Relaxed structures from a DFT study of interstitial O at the Σ9 (221)[1-10] symmetric tilt grain boundary in fluorite CoSi2

They can include metastable forms and reference structures, such as a clean host or a free molecule. Learned potentials proposed many of the starting structures, and made any amorphous part.

A periodic cell (Co84OSi168), relaxed in r2SCAN with the first 42 atoms held:
253
Lattice="11.276 0 0 0 11.276 0 0 0 24.9794" pbc="T T T"
Si 0.94 6.16 0.242
Si 4.698 6.16 0.242
Si 8.457 6.16 0.242
Co 2.819 4.987 0.597
Co 6.578 4.987 0.597
Co 10.336 4.987 0.597
Si 0.94 3.656 0.816
Si 4.698 3.656 0.816
Si 8.457 3.656 0.816
Si 2.819 9.243 1.074
Si 6.578 9.243 1.074
Si 10.336 9.243 1.074
Co 0.94 8.095 1.354
Co 4.698 8.095 1.354
Co 8.457 8.095 1.354
Si 2.819 6.859 1.876
Si 6.578 6.859 1.876
Si 10.336 6.859 1.876
Si 0.94 1.265 1.994
Si 4.698 1.265 1.994
Si 8.457 1.265 1.994
Si 0.94 6.903 22.986
Si 4.698 6.903 22.986
Si 8.457 6.903 22.986
Si 2.819 1.221 23.104
Si 6.578 1.221 23.104
Si 10.336 1.221 23.104
Co 0.94 2.457 23.626
Co 4.698 2.457 23.626
Co 8.457 2.457 23.626
Si 2.819 3.605 23.905
Si 6.578 3.605 23.905
Si 10.336 3.605 23.905
Si 0.94 9.294 24.164
Si 4.698 9.294 24.164
Si 8.457 9.294 24.164
Co 2.819 10.625 24.382
Co 6.578 10.625 24.382
Co 10.336 10.625 24.382
Si 0.94 0.522 24.738
Si 4.698 0.522 24.738
Si 8.457 0.522 24.738
Co 2.82 0.005 2.085
Co 6.577 0.007 2.1
Co 10.338 0.007 2.1
Si 2.819 4.387 2.743
Si 6.581 4.388 2.747
Si 10.333 4.389 2.747
Si 0.938 9.989 2.708
Si 4.7 9.989 2.708
Si 8.458 9.99 2.71
Co 0.938 3.137 3.099
Co 4.701 3.137 3.099
Co 8.457 3.137 3.114
Si 2.82 1.875 3.551
Si 6.581 1.874 3.577
Si 10.336 1.874 3.576
Si 0.938 7.51 3.613
Si 4.701 7.51 3.613
Si 8.457 7.515 3.614
Co 2.819 6.277 4.067
Co 6.583 6.279 4.069
Co 10.331 6.279 4.069
Si 2.821 10.662 4.39
Si 6.581 10.676 4.408
Si 10.338 10.677 4.408
Si 0.936 5.017 4.461
Si 4.703 5.017 4.461
Si 8.458 5.011 4.498
Co 0.94 9.426 4.874
Co 4.705 9.426 4.875
Co 8.46 9.435 4.877
Si 0.936 2.526 5.336
Si 4.712 2.526 5.337
Si 8.462 2.534 5.362
Si 2.822 8.175 5.362
Si 6.586 8.174 5.372
Si 10.336 8.174 5.371
Co 2.825 1.251 5.723
Co 6.586 1.264 5.773
Co 10.34 1.264 5.773
Si 0.943 0.008 6.227
Si 4.707 0.008 6.228
Si 8.463 0.013 6.239
Si 2.826 5.664 6.265
Si 6.6 5.666 6.266
Si 10.326 5.665 6.265
Co 0.929 4.407 6.668
Co 4.722 4.406 6.669
Co 8.463 4.393 6.727
Si 2.825 3.158 6.992
Si 6.588 3.128 7.125
Si 10.34 3.129 7.124
Si 0.939 8.793 7.093
Si 4.714 8.793 7.093
Si 8.465 8.807 7.094
Co 2.827 7.557 7.58
Co 6.601 7.553 7.586
Co 10.33 7.553 7.585
Si 2.83 0.597 7.934
Si 6.591 0.647 8.001
Si 10.345 0.647 8.001
Si 0.941 6.301 7.995
Si 4.716 6.302 7.994
Si 8.466 6.283 8.062
Co 0.949 10.652 8.442
Co 4.713 10.652 8.443
Co 8.469 10.66 8.447
Si 0.935 3.778 8.85
Si 4.727 3.777 8.851
Si 8.468 3.785 8.919
Si 2.831 9.433 8.908
Si 6.591 9.43 8.913
Si 10.348 9.43 8.912
Co 2.832 2.509 9.156
Co 6.587 2.521 9.392
Co 10.352 2.522 9.391
Si 0.973 1.296 9.718
Si 4.69 1.296 9.718
Si 8.47 1.281 9.756
Si 2.83 6.987 9.765
Si 6.61 6.976 9.761
Si 10.328 6.976 9.76
Si 2.832 4.498 10.238
Co 0.933 5.714 10.204
Co 4.728 5.715 10.2
Co 8.469 5.673 10.348
Si 6.565 4.439 10.456
Si 10.372 4.439 10.456
Si 8.471 10.055 10.649
Si 0.957 10.076 10.655
Si 4.709 10.075 10.656
Co 2.833 8.82 11.195
Co 6.584 8.825 11.201
Co 10.359 8.825 11.199
Si 2.832 1.942 11.415
Si 0.962 7.623 11.437
Si 4.705 7.623 11.434
Si 8.472 7.663 11.451
Si 6.588 2.027 11.703
Si 10.352 2.027 11.702
O 2.831 3.706 11.761
Co 0.997 0.739 11.906
Co 4.667 0.737 11.905
Co 8.469 0.662 11.896
Si 2.832 10.773 12.265
Si 6.547 10.805 12.261
Si 10.394 10.805 12.26
Si 6.604 5.007 12.731
Si 10.348 5.007 12.731
Si 2.835 4.87 13.056
Co 0.982 6.156 13.076
Co 4.689 6.154 13.071
Co 8.475 6.2 13.07
Si 2.836 7.509 13.285
Si 6.577 7.508 13.306
Si 10.369 7.51 13.307
Si 8.475 1.987 13.609
Si 1.028 2.002 13.684
Si 4.646 2 13.683
Co 6.586 3.119 13.907
Co 10.364 3.119 13.908
Si 8.473 4.357 14.396
Si 2.834 9.878 14.415
Si 6.615 9.918 14.437
Si 10.329 9.918 14.438
Co 2.838 3.114 14.522
Si 0.908 4.366 14.473
Si 4.764 4.366 14.466
Co 0.943 11.161 14.534
Co 4.725 11.16 14.536
Co 8.471 11.211 14.591
Si 2.833 1.019 15.231
Si 6.583 1.213 15.215
Si 10.359 1.213 15.215
Si 0.942 6.836 15.232
Si 4.723 6.835 15.227
Si 8.471 6.836 15.217
Co 2.832 8.069 15.592
Co 6.595 8.079 15.592
Co 10.344 8.081 15.594
Si 0.946 9.344 16.051
Si 4.716 9.342 16.051
Si 8.468 9.353 16.065
Si 6.605 3.747 16.156
Si 10.334 3.748 16.157
Si 2.825 3.925 16.483
Co 4.746 5.016 16.649
Co 8.467 4.982 16.587
Co 0.91 5.021 16.655
Si 0.932 0.559 16.894
Si 4.728 0.558 16.895
Si 8.468 0.568 16.897
Si 2.828 6.304 17.046
Si 6.618 6.261 17.022
Si 10.314 6.263 17.024
Co 2.829 1.839 17.31
Co 6.588 1.814 17.383
Co 10.345 1.814 17.382
Si 2.828 8.732 17.845
Si 6.586 8.724 17.839
Si 10.346 8.725 17.84
Si 0.911 3.082 17.923
Si 4.744 3.082 17.923
Si 8.466 3.084 17.893
Co 0.952 9.992 18.243
Co 4.702 9.99 18.243
Co 8.464 9.986 18.252
Si 6.586 11.232 18.724
Si 10.34 11.232 18.724
Si 2.826 11.258 18.707
Si 8.464 5.629 18.779
Si 0.94 5.652 18.825
Si 4.711 5.65 18.822
Co 6.588 6.889 19.237
Co 10.337 6.891 19.239
Co 2.825 6.896 19.252
Si 2.825 2.491 19.582
Si 6.588 2.493 19.604
Si 10.337 2.494 19.604
Si 0.941 8.158 19.638
Si 4.706 8.158 19.638
Si 8.461 8.152 19.638
Co 0.946 3.753 20.112
Co 4.701 3.752 20.111
Co 8.462 3.756 20.102
Si 0.944 10.628 20.472
Si 4.701 10.628 20.472
Si 8.46 10.627 20.478
Si 2.823 5.011 20.593
Si 6.583 5.01 20.582
Si 10.338 5.01 20.582
Co 2.822 0.622 20.894
Co 6.579 0.612 20.91
Co 10.34 0.612 20.909
Si 0.94 1.844 21.376
Si 4.702 1.844 21.376
Si 8.459 1.843 21.373
Si 2.821 7.514 21.424
Si 6.582 7.509 21.416
Si 10.337 7.51 21.418
Co 0.939 8.775 21.877
Co 4.702 8.775 21.877
Co 8.458 8.773 21.877
Si 2.82 10.022 22.233
Si 6.579 10.015 22.239
Si 10.336 10.015 22.239
Si 0.942 4.343 22.272
Si 4.699 4.342 22.272
Si 8.459 4.341 22.268
Co 2.82 5.646 22.893
Co 6.577 5.641 22.879
Co 10.338 5.641 22.879

A periodic cell (Co84OSi168), relaxed in r2SCAN with the first 42 atoms held:
253
Lattice="11.276 0 0 0 11.276 0 0 0 24.9794" pbc="T T T"
Si 0.94 6.16 0.242
Si 4.698 6.16 0.242
Si 8.457 6.16 0.242
Co 2.819 4.987 0.597
Co 6.578 4.987 0.597
Co 10.336 4.987 0.597
Si 0.94 3.656 0.816
Si 4.698 3.656 0.816
Si 8.457 3.656 0.816
Si 2.819 9.243 1.074
Si 6.578 9.243 1.074
Si 10.336 9.243 1.074
Co 0.94 8.095 1.354
Co 4.698 8.095 1.354
Co 8.457 8.095 1.354
Si 2.819 6.859 1.876
Si 6.578 6.859 1.876
Si 10.336 6.859 1.876
Si 0.94 1.265 1.994
Si 4.698 1.265 1.994
Si 8.457 1.265 1.994
Si 0.94 6.903 22.986
Si 4.698 6.903 22.986
Si 8.457 6.903 22.986
Si 2.819 1.221 23.104
Si 6.578 1.221 23.104
Si 10.336 1.221 23.104
Co 0.94 2.457 23.626
Co 4.698 2.457 23.626
Co 8.457 2.457 23.626
Si 2.819 3.605 23.905
Si 6.578 3.605 23.905
Si 10.336 3.605 23.905
Si 0.94 9.294 24.164
Si 4.698 9.294 24.164
Si 8.457 9.294 24.164
Co 2.819 10.625 24.382
Co 6.578 10.625 24.382
Co 10.336 10.625 24.382
Si 0.94 0.522 24.738
Si 4.698 0.522 24.738
Si 8.457 0.522 24.738
Co 2.821 0.005 2.094
Co 6.578 0.006 2.095
Co 10.338 0.007 2.099
Si 2.821 4.384 2.746
Si 6.582 4.383 2.744
Si 10.338 4.383 2.746
Si 0.941 9.989 2.705
Si 4.7 9.988 2.704
Si 8.459 9.99 2.703
Co 0.942 3.136 3.102
Co 4.702 3.135 3.101
Co 8.46 3.135 3.108
Si 2.822 1.874 3.565
Si 6.582 1.874 3.569
Si 10.34 1.874 3.573
Si 0.944 7.504 3.611
Si 4.705 7.503 3.61
Si 8.462 7.505 3.61
Co 2.824 6.27 4.067
Co 6.586 6.268 4.066
Co 10.34 6.27 4.067
Si 2.826 10.668 4.397
Si 6.585 10.67 4.401
Si 10.344 10.675 4.404
Si 0.944 5.006 4.481
Si 4.706 5.007 4.475
Si 8.464 5.004 4.492
Co 0.946 9.426 4.869
Co 4.706 9.423 4.867
Co 8.466 9.429 4.865
Si 0.951 2.523 5.343
Si 4.71 2.518 5.34
Si 8.471 2.525 5.351
Si 2.826 8.17 5.355
Si 6.588 8.169 5.353
Si 10.344 8.171 5.352
Co 2.83 1.256 5.75
Co 6.59 1.26 5.757
Co 10.351 1.265 5.767
Si 0.954 0.01 6.216
Si 4.711 0.009 6.213
Si 8.471 0.013 6.212
Si 2.834 5.63 6.258
Si 6.6 5.636 6.257
Si 10.349 5.633 6.257
Co 0.955 4.376 6.695
Co 4.72 4.374 6.686
Co 8.478 4.376 6.718
Si 2.837 3.112 7.106
Si 6.605 3.112 7.121
Si 10.355 3.116 7.141
Si 0.948 8.784 7.082
Si 4.712 8.779 7.08
Si 8.472 8.791 7.077
Co 2.828 7.524 7.558
Co 6.603 7.534 7.553
Co 10.342 7.528 7.554
Si 2.843 0.637 7.978
Si 6.597 0.64 7.984
Si 10.359 0.655 7.998
Si 0.943 6.277 8.015
Si 4.723 6.28 7.99
Si 8.473 6.269 8.033
Co 0.96 10.663 8.415
Co 4.72 10.652 8.411
Co 8.478 10.665 8.408
Si 4.778 3.729 8.849
Si 10.359 9.426 8.837
Si 0.956 3.756 8.865
Si 8.486 3.769 8.912
Si 2.835 9.423 8.851
Si 6.602 9.422 8.858
Co 2.859 2.506 9.368
Co 6.619 2.494 9.39
Co 10.372 2.518 9.418
Si 2.835 6.948 9.724
Si 10.357 6.937 9.72
Si 6.601 6.951 9.716
Si 4.731 1.248 9.753
Si 0.974 1.256 9.762
Si 8.494 1.257 9.755
Co 4.735 5.669 10.217
Si 2.933 4.439 10.302
Co 0.912 5.686 10.258
Co 8.463 5.664 10.301
Si 6.587 4.411 10.46
Si 10.321 4.413 10.534
Si 0.96 10.037 10.614
Si 4.713 10.042 10.605
Si 8.47 10.055 10.599
Co 2.835 8.804 11.103
Co 6.585 8.815 11.122
Co 10.343 8.818 11.072
Si 4.714 7.632 11.362
Si 8.457 7.665 11.36
Si 0.936 7.639 11.477
Si 2.861 1.895 11.643
O 1.951 4.621 11.626
Si 6.606 1.969 11.683
Si 10.378 1.978 11.697
Co 0.97 0.634 11.922
Co 4.738 0.619 11.916
Co 8.504 0.638 11.903
Si 6.629 10.738 12.246
Si 10.372 10.717 12.247
Si 2.85 10.716 12.258
Si 6.564 5.086 12.713
Si 10.398 5.183 12.8
Si 2.664 5.218 13.033
Co 4.651 6.243 13.048
Co 8.448 6.284 13.047
Si 2.859 7.705 13.222
Si 10.217 7.757 13.196
Si 6.549 7.59 13.277
Co 0.846 6.554 13.469
Si 4.666 2.034 13.577
Si 8.491 2.028 13.573
Si 0.974 2.051 13.582
Co 6.588 3.156 13.842
Co 10.366 3.211 13.864
Co 2.819 3.203 14.021
Si 8.453 4.417 14.35
Si 4.731 4.398 14.374
Si 0.908 4.455 14.498
Si 2.817 10.024 14.509
Si 6.578 10.015 14.486
Si 10.335 10.026 14.502
Co 0.936 0.003 14.617
Co 4.697 11.27 14.623
Co 8.46 11.273 14.624
Si 6.577 1.283 15.216
Si 10.341 1.301 15.217
Si 4.705 6.869 15.214
Si 8.438 6.875 15.212
Si 2.819 1.271 15.253
Co 10.357 8.089 15.546
Si 0.953 6.865 15.585
Co 2.81 8.109 15.58
Co 6.57 8.126 15.58
Si 6.585 3.758 16.105
Si 0.936 9.418 16.071
Si 4.695 9.383 16.065
Si 8.46 9.375 16.057
Si 2.818 3.769 16.218
Si 10.328 3.762 16.15
Co 4.715 5 16.574
Co 8.452 5.002 16.556
Co 0.931 4.968 16.712
Si 0.937 0.604 16.925
Si 4.708 0.601 16.921
Si 8.454 0.602 16.911
Si 2.862 6.247 17.048
Si 6.581 6.269 16.991
Si 10.293 6.251 17.049
Co 2.824 1.83 17.425
Co 10.329 1.845 17.394
Co 6.581 1.856 17.389
Si 6.578 8.736 17.836
Si 10.332 8.733 17.833
Si 0.938 3.062 17.938
Si 4.704 3.109 17.898
Si 8.454 3.117 17.888
Si 2.822 8.737 17.853
Co 8.461 9.994 18.243
Co 0.934 9.996 18.255
Co 4.697 9.994 18.252
Si 2.817 11.238 18.736
Si 6.579 11.253 18.713
Si 10.331 11.253 18.724
Si 4.71 5.634 18.779
Si 8.45 5.633 18.765
Si 0.937 5.652 18.855
Co 2.828 6.895 19.239
Co 6.58 6.892 19.216
Co 10.322 6.902 19.237
Si 2.824 2.508 19.627
Si 6.579 2.508 19.602
Si 10.33 2.504 19.611
Si 0.936 8.159 19.64
Si 4.705 8.157 19.636
Si 8.447 8.161 19.635
Co 0.938 3.761 20.13
Co 4.701 3.77 20.108
Co 8.455 3.771 20.102
Si 0.938 10.63 20.48
Si 4.7 10.632 20.477
Si 8.455 10.632 20.471
Si 2.822 5.018 20.589
Si 6.578 5.021 20.577
Si 10.33 5.021 20.585
Co 2.82 0.614 20.918
Co 6.577 0.621 20.905
Co 10.332 0.617 20.913
Si 0.937 1.841 21.378
Si 4.699 1.851 21.371
Si 8.454 1.853 21.368
Si 2.822 7.511 21.418
Si 6.579 7.507 21.407
Si 10.334 7.513 21.418
Co 0.939 8.772 21.878
Co 4.702 8.773 21.876
Co 8.452 8.774 21.875
Si 2.819 10.013 22.239
Si 6.576 10.02 22.236
Si 10.333 10.016 22.236
Si 0.939 4.346 22.283
Si 4.701 4.344 22.272
Si 8.456 4.343 22.269
Co 2.82 5.642 22.886
Co 6.578 5.642 22.879
Co 10.336 5.643 22.884

A periodic cell (Co84OSi168), relaxed in r2SCAN with the first 42 atoms held:
253
Lattice="11.276 0 0 0 11.276 0 0 0 24.9794" pbc="T T T"
Si 0.94 6.16 0.242
Si 4.698 6.16 0.242
Si 8.457 6.16 0.242
Co 2.819 4.987 0.597
Co 6.578 4.987 0.597
Co 10.336 4.987 0.597
Si 0.94 3.656 0.816
Si 4.698 3.656 0.816
Si 8.457 3.656 0.816
Si 2.819 9.243 1.074
Si 6.578 9.243 1.074
Si 10.336 9.243 1.074
Co 0.94 8.095 1.354
Co 4.698 8.095 1.354
Co 8.457 8.095 1.354
Si 2.819 6.859 1.876
Si 6.578 6.859 1.876
Si 10.336 6.859 1.876
Si 0.94 1.265 1.994
Si 4.698 1.265 1.994
Si 8.457 1.265 1.994
Si 0.94 6.903 22.986
Si 4.698 6.903 22.986
Si 8.457 6.903 22.986
Si 2.819 1.221 23.104
Si 6.578 1.221 23.104
Si 10.336 1.221 23.104
Co 0.94 2.457 23.626
Co 4.698 2.457 23.626
Co 8.457 2.457 23.626
Si 2.819 3.605 23.905
Si 6.578 3.605 23.905
Si 10.336 3.605 23.905
Si 0.94 9.294 24.164
Si 4.698 9.294 24.164
Si 8.457 9.294 24.164
Co 2.819 10.625 24.382
Co 6.578 10.625 24.382
Co 10.336 10.625 24.382
Si 0.94 0.522 24.738
Si 4.698 0.522 24.738
Si 8.457 0.522 24.738
Co 2.818 0.003 2.103
Co 6.578 0.004 2.1
Co 10.336 0.004 2.091
Si 2.817 4.383 2.747
Si 6.572 4.383 2.747
Si 10.333 4.384 2.746
Si 0.938 9.984 2.71
Si 4.697 9.985 2.712
Si 8.455 9.985 2.709
Co 0.938 3.136 3.105
Co 4.695 3.135 3.111
Co 8.453 3.136 3.105
Si 2.817 1.871 3.575
Si 6.574 1.872 3.572
Si 10.335 1.872 3.557
Si 0.936 7.498 3.611
Si 4.693 7.502 3.613
Si 8.451 7.498 3.611
Co 2.816 6.268 4.07
Co 6.569 6.268 4.069
Co 10.332 6.268 4.068
Si 2.815 10.665 4.409
Si 6.573 10.664 4.405
Si 10.332 10.657 4.396
Si 0.936 5.005 4.486
Si 4.692 5.003 4.5
Si 8.45 5.006 4.486
Co 0.937 9.411 4.874
Co 4.695 9.418 4.878
Co 8.451 9.413 4.873
Si 0.939 2.525 5.349
Si 8.448 2.524 5.348
Si 4.693 2.525 5.357
Si 2.817 8.157 5.377
Si 6.572 8.155 5.377
Si 10.331 8.156 5.378
Co 10.334 1.253 5.734
Co 2.815 1.259 5.767
Co 6.572 1.258 5.76
Si 0.936 0 6.21
Si 4.693 0.003 6.219
Si 8.454 0.003 6.207
Si 2.818 5.638 6.263
Si 6.562 5.638 6.263
Si 10.329 5.637 6.26
Co 0.941 4.387 6.705
Co 4.688 4.377 6.727
Co 8.441 4.388 6.704
Si 2.811 3.112 7.139
Si 6.569 3.115 7.126
Si 10.329 3.127 7.065
Si 0.936 8.76 7.09
Si 4.695 8.771 7.092
Si 8.448 8.762 7.086
Co 2.822 7.511 7.589
Co 6.566 7.509 7.592
Co 10.325 7.509 7.592
Si 10.332 0.624 7.946
Si 2.82 0.634 7.987
Si 6.564 0.63 7.977
Si 0.937 6.266 8.049
Si 4.693 6.254 8.07
Si 8.445 6.262 8.057
Co 0.936 10.64 8.409
Co 4.693 10.648 8.421
Co 8.455 10.641 8.404
Si 0.938 3.772 8.895
Si 4.683 3.765 8.918
Si 8.435 3.779 8.89
Si 2.819 9.413 8.87
Si 6.577 9.413 8.868
Si 10.336 9.415 8.87
Co 10.32 2.523 9.285
Co 2.806 2.5 9.405
Co 6.563 2.502 9.379
Si 0.936 1.236 9.687
Si 8.407 1.244 9.682
Si 4.695 1.25 9.755
Si 2.822 6.931 9.757
Si 6.565 6.935 9.758
Si 10.327 6.925 9.76
Co 0.941 5.656 10.309
Co 4.693 5.64 10.375
Co 8.421 5.654 10.352
Si 2.8 4.395 10.491
Si 6.566 4.378 10.492
Si 10.32 4.423 10.454
Si 4.713 10.043 10.612
Si 0.96 10.056 10.62
Si 8.465 10.05 10.611
Co 2.829 8.813 11.129
Co 6.592 8.812 11.127
Co 10.353 8.816 11.124
Si 10.253 1.765 11.304
Si 0.949 7.654 11.402
Si 4.709 7.664 11.415
Si 8.474 7.668 11.413
Si 2.916 1.964 11.702
Si 6.601 1.977 11.683
Co 0.974 0.641 11.899
Co 4.744 0.624 11.905
Co 8.492 0.664 11.896
Si 2.836 10.74 12.243
Si 6.619 10.736 12.257
Si 10.341 10.709 12.268
O 0.072 2.473 12.37
Si 2.864 5.077 12.738
Si 6.602 5.1 12.734
Si 10.319 5.106 12.728
Co 0.964 6.245 13.065
Co 4.721 6.28 13.087
Co 8.462 6.295 13.097
Si 2.83 7.596 13.3
Si 6.586 7.621 13.299
Si 10.364 7.593 13.296
Si 4.745 2.013 13.58
Si 8.479 2.036 13.584
Si 1.051 2.007 13.736
Co 2.865 3.159 13.885
Co 6.607 3.181 13.872
Co 10.363 3.216 13.987
Si 1.003 4.436 14.424
Si 4.734 4.413 14.38
Si 8.485 4.418 14.392
Si 2.856 10.008 14.481
Si 6.612 9.993 14.491
Si 10.37 9.998 14.5
Co 0.971 11.265 14.62
Co 4.75 11.258 14.619
Co 8.49 11.255 14.583
Si 6.621 1.285 15.215
Si 10.359 1.269 15.24
Si 0.972 6.879 15.227
Si 4.729 6.883 15.237
Si 2.903 1.254 15.252
Si 8.487 6.883 15.252
Co 2.847 8.131 15.592
Co 6.607 8.126 15.605
Co 10.37 8.122 15.599
Si 2.856 3.776 16.138
Si 6.607 3.776 16.125
Si 0.973 9.39 16.074
Si 4.727 9.39 16.073
Si 8.487 9.392 16.067
Si 10.358 3.791 16.165
Co 0.978 5.019 16.598
Co 4.727 5.009 16.577
Co 8.475 5.017 16.591
Si 0.969 0.605 16.928
Si 4.74 0.604 16.926
Si 8.484 0.603 16.91
Si 2.852 6.278 17.003
Si 6.597 6.274 17.007
Si 10.364 6.272 17.004
Co 2.852 1.855 17.398
Co 6.609 1.858 17.384
Co 10.361 1.851 17.4
Si 2.842 8.744 17.846
Si 10.36 8.741 17.848
Si 0.966 3.117 17.893
Si 4.727 3.12 17.89
Si 8.481 3.119 17.892
Si 6.6 8.744 17.85
Co 0.96 10.005 18.261
Co 4.72 10.007 18.26
Co 8.48 10.008 18.253
Si 2.84 11.258 18.723
Si 6.6 11.262 18.719
Si 10.356 11.257 18.724
Si 0.959 5.647 18.782
Si 4.716 5.641 18.77
Si 8.473 5.646 18.78
Co 2.839 6.897 19.226
Co 6.592 6.897 19.227
Co 10.352 6.895 19.227
Si 2.835 2.513 19.607
Si 6.594 2.511 19.6
Si 10.351 2.514 19.607
Si 0.956 8.158 19.632
Si 4.714 8.161 19.633
Si 8.471 8.161 19.63
Co 0.954 3.772 20.106
Co 4.714 3.771 20.103
Co 8.469 3.773 20.104
Si 0.95 10.637 20.483
Si 4.709 10.637 20.482
Si 8.467 10.637 20.478
Si 2.832 5.023 20.575
Si 6.588 5.023 20.576
Si 10.347 5.022 20.576
Co 2.828 0.624 20.911
Co 6.586 0.624 20.91
Co 10.345 0.624 20.912
Si 0.947 1.855 21.37
Si 4.707 1.856 21.368
Si 8.464 1.856 21.368
Si 2.826 7.51 21.411
Si 6.583 7.511 21.411
Si 10.342 7.51 21.411
Co 0.945 8.773 21.874
Co 4.703 8.774 21.874
Co 8.462 8.774 21.872
Si 2.823 10.018 22.236
Si 6.582 10.019 22.235
Si 10.341 10.018 22.235
Si 0.945 4.346 22.27
Si 4.704 4.345 22.268
Si 8.461 4.346 22.269
Co 2.822 5.641 22.88
Co 6.58 5.642 22.88
Co 10.338 5.641 22.879
